Relaxed crystal structures

RbSrCl3 (Pnma), relaxed in r2SCAN+rVV10:
{"group": "Pnma", "cell": {"a": 7.858, "b": 4.478, "c": 17.076}, "sites": [["Sr", "4c", 0.2349, 0.25, 0.0437], ["Rb", "4c", 0.3635, 0.25, 0.7997], ["Cl", "4c", -0.0112, 0.25, 0.9086], ["Cl", "4c", 0.1327, 0.25, 0.4507], ["Cl", "4c", 0.3345, 0.25, 0.2037]]}

RbSnBr2Cl (Pnma), relaxed in r2SCAN+rVV10:
{"group": "Pnma", "cell": {"a": 8.872, "b": 4.377, "c": 16.634}, "sites": [["Sn", "4c", 0.1216, 0.25, 0.0691], ["Rb", "4c", 0.4254, 0.25, 0.841], ["Br", "4c", 0.0431, 0.25, 0.8508], ["Br", "4c", 0.1837, 0.25, 0.5001], ["Cl", "4c", 0.2889, 0.25, 0.1913]]}

CsSnCl3 (Pnma), relaxed in r2SCAN+rVV10:
{"group": "Pnma", "cell": {"a": 8.992, "b": 4.225, "c": 16.415}, "sites": [["Sn", "4c", 0.1157, 0.25, 0.0711], ["Cs", "4c", 0.4156, 0.25, 0.8445], ["Cl", "4c", 0.0353, 0.25, 0.853], ["Cl", "4c", 0.1977, 0.25, 0.5083], ["Cl", "4c", 0.2772, 0.25, 0.1956]]}

RbSnBrCl2 (Pnma), relaxed in r2SCAN+rVV10:
{"group": "Pnma", "cell": {"a": 8.644, "b": 4.322, "c": 16.24}, "sites": [["Sn", "4c", 0.1117, 0.25, 0.0719], ["Rb", "4c", 0.4172, 0.25, 0.8355], ["Cl", "4c", 0.04, 0.25, 0.852], ["Br", "4c", 0.1854, 0.25, 0.5015], ["Cl", "4c", 0.2825, 0.25, 0.1976]]}

CsSnBr2Cl (Pnma), relaxed in r2SCAN+rVV10:
{"group": "Pnma", "cell": {"a": 9.295, "b": 4.364, "c": 16.99}, "sites": [["Sn", "4c", 0.1259, 0.25, 0.0691], ["Cs", "4c", 0.4233, 0.25, 0.837], ["Br", "4c", 0.0442, 0.25, 0.8583], ["Br", "4c", 0.1852, 0.25, 0.5053], ["Cl", "4c", 0.275, 0.25, 0.1936]]}
